Relaxed structures from a DFT study of an O vacancy in a stack of amorphous Al2O3 between Ru(0001) electrodes

They can include metastable forms and reference structures, such as a clean host or a free molecule. Learned potentials proposed many of the starting structures, and made any amorphous part.

A periodic cell (Al56O83Ru75), relaxed in HSE06:
214
Lattice="9.7515 0 0 0.3751 9.7442 0 0.039 -0.5959 27.3026" pbc="T T T"
Ru 4.771 5.504 0.027
Ru 7.516 6.247 0.023
Ru 2.973 7.532 0.048
Ru 8.225 8.86 0.017
Ru 3.347 0.393 0.075
Ru 5.975 1.001 0.108
Ru 8.571 1.681 0.061
Ru 1.467 2.325 0.096
Ru 4.008 2.921 0.071
Ru 9.353 4.229 0.052
Ru 2.158 4.989 0.093
Ru 0.345 6.794 0.073
Ru 5.516 8.219 0.084
Ru 6.331 5.144 2.042
Ru 7.464 0.58 2.094
Ru 0.317 1.224 2.083
Ru 2.954 1.898 2.148
Ru 5.567 2.563 2.101
Ru 8.195 3.183 2.063
Ru 3.697 4.472 2.113
Ru 8.955 5.781 2.096
Ru 1.825 6.45 2.089
Ru 4.442 7.064 2.086
Ru 7.082 7.735 2.067
Ru 9.706 8.374 2.08
Ru 2.563 9.044 2.073
Ru 5.199 9.677 2.089
Ru 1.044 3.826 2.152
Ru 3.309 0.372 4.208
Ru 5.966 1.04 4.213
Ru 8.587 1.672 4.207
Ru 1.463 2.307 4.248
Ru 4.085 2.97 4.222
Ru 6.704 3.626 4.193
Ru 9.309 4.277 4.224
Ru 2.202 4.917 4.219
Ru 4.842 5.579 4.206
Ru 7.452 6.223 4.218
Ru 0.305 6.866 4.209
Ru 2.963 7.537 4.191
Ru 5.58 8.16 4.206
Ru 8.212 8.82 4.205
Ru 1.077 9.472 4.226
Ru 4.815 -0.061 6.284
Ru 7.444 0.603 6.336
Ru 5.607 2.534 6.324
Ru 3.697 4.493 6.332
Ru 6.331 5.121 6.312
Ru 8.959 5.778 6.339
Ru 1.811 6.44 6.302
Ru 4.448 7.071 6.345
Ru 9.711 8.371 6.346
Ru 0.311 1.24 6.363
Ru 2.948 1.875 6.383
Ru 8.211 3.181 6.357
Ru 1.061 3.833 6.362
Ru 7.066 7.712 6.36
Ru 2.566 9.04 6.355
Ru 5.876 0.959 8.349
Ru 4.094 2.999 8.343
Ru 4.827 5.59 8.349
Ru 2.923 7.466 8.343
Ru 8.233 8.792 8.343
Ru 3.355 0.335 8.376
Ru 8.59 1.601 8.413
Ru 1.458 2.306 8.413
Ru 6.667 3.63 8.352
Ru 9.35 4.317 8.409
Ru 2.232 4.931 8.37
Ru 7.476 6.231 8.381
Ru 0.311 6.856 8.378
Ru 5.537 8.198 8.374
Ru 1.083 9.452 8.361
O 4.78 -0.081 9.889
O 6.217 3.502 10.223
O 8.634 1.151 10.478
Al 2.651 4.018 10.648
Al 7.796 7.222 10.787
O 1.543 2.503 11.032
Al 9.514 2.503 11.118
O 8.918 4.201 11.093
Al 7.096 4.457 11.341
O 7.276 8.811 11.343
Al 5.229 -0.066 11.63
O 6.574 6.143 11.642
O 3.961 3.636 11.878
O 1.844 5.046 11.942
Al 7.857 0.501 11.965
O 9.075 6.798 12.134
Al 9.882 5.232 12.202
O 6.28 1.233 12.312
O 3.877 1.024 12.405
Al 2.321 1.812 12.464
Al 5.314 2.688 12.749
O 9.103 1.98 12.8
O 4.926 8.453 12.775
O 6.881 3.658 12.895
Al 5.683 6.851 13.02
O 1.591 0.374 13.236
Al 3.083 4.581 13.234
O 8.99 9.273 13.302
O 4.261 5.952 13.47
Al 3.28 -0.286 13.664
Al 8.739 7.601 13.724
O 2.351 2.939 13.788
O 9.442 4.542 13.796
Al 9.725 0.688 14.054
Al 8.162 3.23 14.149
O 7.042 7.217 14.223
O 4.834 3.193 14.412
O 2.31 5.266 14.73
O 10.008 7.072 14.885
O 3.214 8.189 14.937
O 8.529 1.633 15.127
Al 0.606 5.283 15.14
O 3.701 0.732 15.157
Al 3.319 2.5 15.246
Al 3.605 6.403 15.194
O 7.328 4.016 15.586
O 5.253 5.953 15.814
Al 5.539 4.139 15.884
Al 6.636 7.307 16.006
Al 1.253 8 16.09
O 1.872 2.283 16.421
O 7.933 8.663 16.431
Al 3.854 9.212 16.351
Al 7.722 0.709 16.503
O 3.947 3.547 16.621
O 9.747 4.787 16.619
Al 0.826 0.912 16.664
O 2.568 6.804 16.747
O 6.223 1.436 16.873
O 5.293 8.354 16.868
Al 8.108 4.591 17.147
O 7.503 6.358 17.342
O 2.102 -0.217 17.509
O 9.11 1.18 17.733
O 0.446 8.028 17.701
Al 2.66 3.068 17.819
O 6.181 4.007 17.799
Al 8.508 7.678 18.108
Al 5.626 2.301 18.201
Al 2.988 6.268 18.344
Al 5.638 7.9 18.543
O 4.734 6.37 18.616
O 3.897 1.96 18.66
O 8.63 3.94 18.83
O 2.566 4.65 18.816
O 1.268 2.592 19.031
O 7.218 8.574 19.023
Al 1.526 8.763 18.955
Al 9.266 2.263 19.195
Al 5.642 5.001 19.164
O 6.613 1.66 19.625
O 2.558 7.454 19.561
O 9.034 6.799 19.774
O 4.912 8.915 19.755
O 5.051 3.805 20.237
Al 1.692 3.9 20.16
Al 8.518 5.129 20.232
O 6.75 5.847 20.21
O 10.065 9.15 20.156
Al 6.131 0.008 20.282
Al 3.427 1.485 20.287
O 2.253 0.17 20.482
Al 3.579 8.246 20.829
Al 6.28 2.87 20.942
O 9.431 1.817 21.037
Al 8.904 8.072 21.071
O 2.715 2.895 21.183
O 7.794 3.8 21.205
O 0.544 4.766 21.176
O 4.819 1.011 21.316
O 7.276 -0.428 21.574
Al 0.727 0.365 21.557
O 4.887 7.308 21.843
Al 6.309 6.227 21.882
O 7.961 6.795 22.322
O 2.598 8.077 22.332
Al 8.443 2.605 22.371
O 6.499 2.379 22.621
O 9.894 8.805 22.591
Al 2.655 2.726 22.916
O 1.662 1.274 23.045
Al 0.605 4.804 22.968
Al 5.025 0.941 23.082
O 5.961 5.068 23.173
Al 7.951 -0.161 23.342
Al 4.131 7.748 23.438
O 4.22 2.441 23.615
O 9.121 3.762 23.579
O 2.146 4.24 23.617
O 8.663 1.399 23.718
O 0.406 6.351 23.747
Al 1.46 7.776 23.67
O 3.787 -0.222 23.758
Al 5.671 3.448 23.912
O 6.291 0.203 23.965
Al 8.469 6.716 24.038
O 2.968 6.761 24.387
Al 2.284 0.401 24.491
O 5.615 7.432 24.45
O 8.281 8.321 24.695
Al 5.946 5.786 24.916
Al 8.558 2.696 25.015
O 1.522 8.938 24.999
Al 2.891 5.128 25.07
O 6.818 3.057 25.184
O 4.64 4.612 25.161
O 7.663 5.729 25.202
Al 6.559 8.757 25.232
O 2.83 1.314 25.885
Ru 6.741 3.014 27.299
Ru 1.123 8.857 27.278
